Relaxed structures from a DFT study of an adlayer of Cp on Co/Si-terminated CoSi(100)

They can include metastable forms and reference structures, such as a clean host or a free molecule. Learned potentials proposed many of the starting structures, and made any amorphous part.

A slab (40 C, 64 Co, 40 H and 64 Si atoms), relaxed in rev-vdW-DF2 with the first 64 atoms held:
208
Lattice="12.4992 0 0 0 12.4992 0 0 0 25" pbc="T T F"
Co 0 2.219 6
Co 6.25 2.219 6
Co 3.125 5.344 6
Co 9.374 5.344 6
Co 0 8.469 6
Co 6.25 8.469 6
Co 3.125 11.594 6
Co 9.374 11.594 6
Si 0.983 0 6.055
Si 7.232 0 6.055
Si 4.107 3.125 6.055
Si 10.357 3.125 6.055
Si 0.983 6.25 6.055
Si 7.232 6.25 6.055
Si 4.107 9.374 6.055
Si 10.357 9.374 6.055
Si 4.687 0.58 6.874
Si 10.937 0.58 6.874
Co 2.468 1.562 6.929
Co 8.718 1.562 6.929
Si 1.562 3.704 6.874
Si 7.812 3.704 6.874
Co 5.593 4.687 6.929
Co 11.842 4.687 6.929
Si 4.687 6.829 6.874
Si 10.937 6.829 6.874
Co 2.468 7.812 6.929
Co 8.718 7.812 6.929
Si 1.562 9.954 6.874
Si 7.812 9.954 6.874
Co 5.593 10.937 6.929
Co 11.842 10.937 6.929
Co 4.687 2.468 8.21
Co 10.937 2.468 8.21
Co 1.562 5.593 8.21
Co 7.812 5.593 8.21
Co 4.687 8.718 8.21
Co 10.937 8.718 8.21
Co 1.562 11.842 8.21
Co 7.812 11.842 8.21
Si 0.58 1.562 8.264
Si 6.829 1.562 8.264
Si 3.704 4.687 8.264
Si 9.954 4.687 8.264
Si 0.58 7.812 8.264
Si 6.829 7.812 8.264
Si 3.704 10.937 8.264
Si 9.954 10.937 8.264
Co 5.344 0 9.139
Co 11.594 0 9.139
Si 3.125 0.983 9.084
Si 9.374 0.983 9.084
Co 2.219 3.125 9.139
Co 8.469 3.125 9.139
Si 0 4.107 9.084
Si 6.25 4.107 9.084
Co 5.344 6.25 9.139
Co 11.594 6.25 9.139
Si 3.125 7.232 9.084
Si 9.374 7.232 9.084
Co 2.219 9.374 9.139
Co 8.469 9.374 9.139
Si 0 10.357 9.084
Si 6.25 10.357 9.084
Co 0.009 2.215 10.42
Co 6.264 2.212 10.42
Co 3.144 5.337 10.423
Co 9.393 5.35 10.421
Co 0.019 8.472 10.422
Co 6.276 8.473 10.428
Co 3.137 11.592 10.429
Co 9.389 11.593 10.42
Si 4.112 3.114 10.478
Si 10.358 3.124 10.475
Si 0.989 6.251 10.47
Si 7.242 6.253 10.482
Si 4.121 9.373 10.484
Si 10.361 9.375 10.483
Si 0.99 12.494 10.486
Si 7.232 12.489 10.486
Si 4.694 0.545 11.329
Si 10.94 0.547 11.322
Co 8.72 1.555 11.329
Si 1.573 3.677 11.312
Si 7.83 3.684 11.315
Co 5.611 4.678 11.316
Co 11.845 4.677 11.323
Si 4.722 6.814 11.31
Si 10.956 6.803 11.321
Co 2.486 7.805 11.307
Co 8.726 7.805 11.346
Si 1.576 9.932 11.323
Si 7.83 9.926 11.332
Co 11.851 10.928 11.332
Co 2.474 1.545 11.365
Co 5.601 10.915 11.372
Co 4.7 2.454 12.579
Co 10.95 2.454 12.574
Co 1.583 5.596 12.565
Co 7.847 5.583 12.584
Co 4.737 8.716 12.598
Co 10.979 8.706 12.583
Co 1.592 11.843 12.608
Co 7.843 11.825 12.585
Si 0.558 1.507 12.763
Si 6.833 1.521 12.78
Si 3.712 4.633 12.764
Si 9.961 4.63 12.828
Si 0.587 7.745 12.813
Si 6.841 7.765 12.844
Si 3.682 10.886 12.784
Si 9.961 10.883 12.834
Si 0.065 4.01 13.441
Si 6.32 4.003 13.449
Si 3.22 7.115 13.409
Si 9.44 0.906 13.475
Co 2.183 3.049 13.532
Si 9.474 7.148 13.467
Co 2.2 9.199 13.548
Si 0.081 10.264 13.463
Co 5.33 12.426 13.54
Si 3.191 0.918 13.585
Co 8.445 3.011 13.574
Co 5.333 6.095 13.556
Co 11.602 6.09 13.564
Co 8.482 9.253 13.581
Si 6.336 10.285 13.569
Co 11.575 12.351 13.568
H 0.35 0.114 15.2
H 3.337 9.332 15.164
H 6.945 0.706 15.262
H 3.671 4.007 15.255
H 6.751 6.107 15.285
H 0.584 6.23 15.309
H 9.935 9.313 15.326
H 9.805 3.145 15.359
C 5.838 11.231 15.353
C 6.007 0.212 15.509
C 2.831 1.913 15.451
C 2.792 3.404 15.48
C 11.814 0.153 15.592
H 3.867 1.539 15.599
H 11.549 2.383 15.583
C 8.762 3.381 15.607
C 5.702 6.242 15.59
C 12.019 6.269 15.588
C 2.34 9.101 15.599
C 8.903 9.553 15.616
H 6.856 10.831 15.62
H 8.944 5.628 15.658
H 11.81 8.51 15.745
H 5.718 8.465 15.801
H 9.091 11.803 15.807
H 2.603 6.895 16.037
C 11.388 1.449 16.115
C 8.549 4.727 16.122
C 5.412 7.513 16.217
C 11.578 7.535 16.17
C 8.73 10.869 16.233
H 1.74 11.179 16.187
H 5.34 4.162 16.423
H 8.266 7.543 16.443
C 2.222 7.865 16.355
C 1.757 10.127 16.447
C 4.879 10.866 16.407
C 1.942 1.498 16.539
H 11.808 4.192 16.476
C 5.204 5.235 16.537
H 8.22 1.418 16.605
C 8.157 2.501 16.614
C 1.973 3.776 16.573
C 11.603 5.256 16.558
C 8.286 8.622 16.56
H 4.526 9.865 16.616
H 11.711 10.639 16.614
C 5.296 0.592 16.668
C 11.518 11.705 16.659
H 1.748 0.473 16.838
H 1.837 4.798 16.924
H 5.378 1.569 17.145
C 1.462 2.622 17.195
C 4.587 11.977 17.174
C 7.862 4.656 17.317
C 10.879 1.283 17.383
C 4.779 7.292 17.427
C 10.933 7.288 17.366
C 8.072 10.719 17.44
C 1.57 8.132 17.546
C 7.614 3.268 17.617
C 4.636 5.873 17.615
C 10.955 5.872 17.608
C 7.778 9.328 17.632
C 1.3 9.541 17.609
C 10.971 12.388 17.724
H 7.58 5.499 17.946
H 10.485 2.07 18.025
H 10.504 8.038 18.028
H 3.932 11.982 18.045
H 0.795 2.608 18.055
H 4.457 8.055 18.135
H 7.787 11.526 18.117
H 1.312 7.402 18.312
H 0.797 10.051 18.43
H 7.104 2.901 18.508
H 4.179 5.394 18.481
H 10.523 5.373 18.474
H 7.244 8.905 18.482
H 10.628 11.943 18.657

A slab (40 C, 64 Co, 40 H and 64 Si atoms), relaxed in rev-vdW-DF2 with the first 64 atoms held:
208
Lattice="12.4992 0 0 0 12.4992 0 0 0 25" pbc="T T F"
Co 0 2.219 6
Co 6.25 2.219 6
Co 3.125 5.344 6
Co 9.374 5.344 6
Co 0 8.469 6
Co 6.25 8.469 6
Co 3.125 11.594 6
Co 9.374 11.594 6
Si 0.983 0 6.055
Si 7.232 0 6.055
Si 4.107 3.125 6.055
Si 10.357 3.125 6.055
Si 0.983 6.25 6.055
Si 7.232 6.25 6.055
Si 4.107 9.374 6.055
Si 10.357 9.374 6.055
Si 4.687 0.58 6.874
Si 10.937 0.58 6.874
Co 2.468 1.562 6.929
Co 8.718 1.562 6.929
Si 1.562 3.704 6.874
Si 7.812 3.704 6.874
Co 5.593 4.687 6.929
Co 11.842 4.687 6.929
Si 4.687 6.829 6.874
Si 10.937 6.829 6.874
Co 2.468 7.812 6.929
Co 8.718 7.812 6.929
Si 1.562 9.954 6.874
Si 7.812 9.954 6.874
Co 5.593 10.937 6.929
Co 11.842 10.937 6.929
Co 4.687 2.468 8.21
Co 10.937 2.468 8.21
Co 1.562 5.593 8.21
Co 7.812 5.593 8.21
Co 4.687 8.718 8.21
Co 10.937 8.718 8.21
Co 1.562 11.842 8.21
Co 7.812 11.842 8.21
Si 0.58 1.562 8.264
Si 6.829 1.562 8.264
Si 3.704 4.687 8.264
Si 9.954 4.687 8.264
Si 0.58 7.812 8.264
Si 6.829 7.812 8.264
Si 3.704 10.937 8.264
Si 9.954 10.937 8.264
Co 5.344 0 9.139
Co 11.594 0 9.139
Si 3.125 0.983 9.084
Si 9.374 0.983 9.084
Co 2.219 3.125 9.139
Co 8.469 3.125 9.139
Si 0 4.107 9.084
Si 6.25 4.107 9.084
Co 5.344 6.25 9.139
Co 11.594 6.25 9.139
Si 3.125 7.232 9.084
Si 9.374 7.232 9.084
Co 2.219 9.374 9.139
Co 8.469 9.374 9.139
Si 0 10.357 9.084
Si 6.25 10.357 9.084
Co 0.016 2.208 10.418
Co 6.262 2.215 10.419
Co 9.392 5.339 10.421
Co 3.141 5.35 10.42
Co 0.027 8.475 10.428
Co 6.27 8.478 10.424
Co 3.14 11.592 10.42
Co 9.387 11.593 10.431
Si 4.109 3.125 10.471
Si 10.362 3.113 10.473
Si 0.991 6.253 10.482
Si 7.238 6.257 10.468
Si 4.113 9.377 10.485
Si 10.37 9.373 10.487
Si 0.981 12.482 10.489
Si 7.241 12.497 10.491
Si 4.693 0.548 11.321
Si 10.943 0.543 11.335
Co 2.47 1.55 11.325
Si 1.583 3.681 11.308
Si 7.821 3.682 11.307
Co 5.589 4.685 11.316
Co 11.859 4.679 11.306
Si 4.707 6.807 11.32
Si 10.969 6.812 11.312
Co 2.479 7.799 11.345
Co 8.734 7.808 11.308
Si 1.587 9.92 11.334
Si 7.825 9.935 11.331
Co 5.599 10.933 11.341
Co 8.729 1.544 11.366
Co 11.853 10.908 11.383
Co 4.698 2.458 12.565
Co 10.951 2.464 12.569
Co 1.596 5.579 12.584
Co 7.832 5.609 12.562
Co 4.736 8.707 12.584
Co 10.987 8.704 12.597
Co 1.593 11.813 12.588
Co 7.843 11.848 12.613
Si 0.581 1.506 12.78
Si 6.813 1.51 12.769
Si 3.709 4.628 12.831
Si 9.959 4.631 12.761
Si 6.841 7.751 12.826
Si 3.718 10.885 12.844
Si 9.932 10.897 12.785
Si 0.59 7.755 12.864
Si 0.071 3.986 13.422
Si 6.31 4.022 13.419
Si 9.469 7.121 13.419
Si 3.192 0.897 13.465
Co 8.401 3.062 13.503
Si 3.228 7.135 13.464
Si 6.332 10.288 13.484
Co 11.581 12.416 13.534
Si 9.465 0.944 13.617
Co 2.191 2.996 13.562
Co 5.351 6.094 13.575
Co 11.581 6.074 13.559
Co 2.256 9.234 13.568
Co 8.457 9.207 13.552
Si 0.1 10.246 13.583
Co 5.329 12.375 13.585
H 9.539 9.441 15.165
H 6.719 0.236 15.301
H 0.601 0.634 15.295
H 3.548 3.108 15.337
H 9.415 4.211 15.311
H 0.481 5.869 15.318
H 3.719 9.261 15.322
C 12.138 11.071 15.345
H 6.854 6.111 15.384
C 12.201 0.069 15.546
C 9.273 1.942 15.464
H 10.37 1.896 15.482
H 5.478 2.549 15.474
C 5.655 0.312 15.586
C 2.498 3.297 15.593
C 8.779 3.353 15.553
C 11.928 6.043 15.593
C 5.786 6.269 15.601
C 8.554 9.146 15.599
C 2.682 9.507 15.596
H 0.698 10.801 15.644
H 2.585 5.541 15.733
H 5.797 8.53 15.662
H 2.909 11.747 15.821
C 5.258 1.643 16.033
H 12.124 8.224 15.988
H 8.937 6.964 16.075
C 5.454 7.598 16.109
H 7.789 11.19 16.14
H 11.388 3.932 16.24
C 2.223 4.608 16.159
C 2.531 10.816 16.236
C 11.718 7.275 16.315
C 11.328 5.001 16.439
H 2.021 7.494 16.404
C 8.513 7.921 16.377
C 7.897 10.15 16.424
C 11.246 10.605 16.414
H 2.03 1.271 16.498
C 1.913 2.35 16.548
C 2.062 8.572 16.537
C 8.613 1.248 16.572
H 5.299 4.268 16.562
C 5.215 5.35 16.591
H 10.937 9.58 16.574
C 7.962 3.427 16.695
H 5.407 10.85 16.703
C 5.263 11.926 16.693
H 8.733 0.194 16.792
C 11.543 0.337 16.759
H 7.557 4.352 17.105
H 11.579 1.293 17.28
C 4.689 1.56 17.282
C 7.849 2.147 17.289
C 1.51 4.458 17.333
C 4.737 7.474 17.284
C 10.939 11.658 17.251
C 11.042 7.008 17.49
C 1.9 10.657 17.454
C 1.311 3.052 17.568
C 10.779 5.594 17.553
C 4.596 6.079 17.583
C 7.851 8.171 17.564
C 1.582 9.266 17.626
C 7.485 9.563 17.598
C 4.697 0.179 17.692
H 4.31 2.393 17.875
H 4.369 8.295 17.896
H 1.165 5.263 17.981
H 7.262 1.908 18.173
H 10.752 7.736 18.247
H 1.646 11.455 18.152
H 10.343 11.58 18.16
H 7.639 7.441 18.345
H 0.8 2.628 18.432
H 10.256 5.082 18.361
H 4.071 5.667 18.444
H 6.949 10.055 18.41
H 1.055 8.838 18.478
H 4.288 12.296 18.627

A slab (64 Co and 64 Si atoms), relaxed in rev-vdW-DF2 with the first 64 atoms held:
128
Lattice="12.4992 0 0 0 12.4992 0 0 0 25" pbc="T T F"
Co 0 2.219 6
Co 6.25 2.219 6
Co 3.125 5.344 6
Co 9.374 5.344 6
Co 0 8.469 6
Co 6.25 8.469 6
Co 3.125 11.594 6
Co 9.374 11.594 6
Si 0.983 0 6.055
Si 7.232 0 6.055
Si 4.107 3.125 6.055
Si 10.357 3.125 6.055
Si 0.983 6.25 6.055
Si 7.232 6.25 6.055
Si 4.107 9.374 6.055
Si 10.357 9.374 6.055
Si 4.687 0.58 6.874
Si 10.937 0.58 6.874
Co 2.468 1.562 6.929
Co 8.718 1.562 6.929
Si 1.562 3.704 6.874
Si 7.812 3.704 6.874
Co 5.593 4.687 6.929
Co 11.842 4.687 6.929
Si 4.687 6.829 6.874
Si 10.937 6.829 6.874
Co 2.468 7.812 6.929
Co 8.718 7.812 6.929
Si 1.562 9.954 6.874
Si 7.812 9.954 6.874
Co 5.593 10.937 6.929
Co 11.842 10.937 6.929
Co 4.687 2.468 8.21
Co 10.937 2.468 8.21
Co 1.562 5.593 8.21
Co 7.812 5.593 8.21
Co 4.687 8.718 8.21
Co 10.937 8.718 8.21
Co 1.562 11.842 8.21
Co 7.812 11.842 8.21
Si 0.58 1.562 8.264
Si 6.829 1.562 8.264
Si 3.704 4.687 8.264
Si 9.954 4.687 8.264
Si 0.58 7.812 8.264
Si 6.829 7.812 8.264
Si 3.704 10.937 8.264
Si 9.954 10.937 8.264
Co 5.344 0 9.139
Co 11.594 0 9.139
Si 3.125 0.983 9.084
Si 9.374 0.983 9.084
Co 2.219 3.125 9.139
Co 8.469 3.125 9.139
Si 0 4.107 9.084
Si 6.25 4.107 9.084
Co 5.344 6.25 9.139
Co 11.594 6.25 9.139
Si 3.125 7.232 9.084
Si 9.374 7.232 9.084
Co 2.219 9.374 9.139
Co 8.469 9.374 9.139
Si 0 10.357 9.084
Si 6.25 10.357 9.084
Co 0.013 2.216 10.427
Co 6.262 2.216 10.427
Co 3.137 5.341 10.427
Co 9.387 5.341 10.427
Co 0.012 8.466 10.427
Co 6.262 8.466 10.427
Co 3.137 11.591 10.427
Co 9.387 11.591 10.427
Si 4.109 3.123 10.492
Si 10.358 3.123 10.492
Si 0.984 6.248 10.492
Si 7.234 6.248 10.492
Si 4.109 9.373 10.492
Si 10.358 9.373 10.492
Si 0.984 12.498 10.492
Si 7.234 12.498 10.492
Si 4.694 0.571 11.303
Si 10.944 0.572 11.303
Co 2.486 1.538 11.312
Co 8.735 1.537 11.312
Si 1.569 3.696 11.303
Si 7.819 3.696 11.303
Co 5.61 4.662 11.312
Co 11.86 4.662 11.312
Si 4.694 6.821 11.303
Si 10.944 6.821 11.303
Co 2.486 7.787 11.312
Co 8.735 7.787 11.312
Si 1.569 9.946 11.303
Si 7.819 9.946 11.303
Co 5.61 10.912 11.312
Co 11.86 10.912 11.312
Co 4.735 2.491 12.612
Co 10.985 2.491 12.612
Co 1.61 5.616 12.612
Co 7.86 5.616 12.612
Co 4.735 8.741 12.612
Co 10.984 8.741 12.612
Co 1.61 11.866 12.612
Co 7.86 11.865 12.612
Si 0.609 1.545 12.838
Si 6.858 1.545 12.837
Si 3.734 4.67 12.837
Si 9.983 4.669 12.837
Si 0.609 7.795 12.837
Si 6.859 7.795 12.838
Si 3.733 10.919 12.837
Si 9.984 10.92 12.838
Co 2.213 3.075 13.408
Co 8.462 3.074 13.409
Co 5.338 6.2 13.409
Co 11.587 6.199 13.408
Co 2.212 9.324 13.409
Co 8.463 9.324 13.408
Co 5.337 12.448 13.409
Co 11.587 12.449 13.408
Si 3.223 0.947 13.473
Si 9.473 0.947 13.473
Si 0.099 4.072 13.473
Si 6.348 4.072 13.473
Si 3.223 7.197 13.473
Si 9.473 7.197 13.473
Si 0.098 10.322 13.473
Si 6.348 10.322 13.473
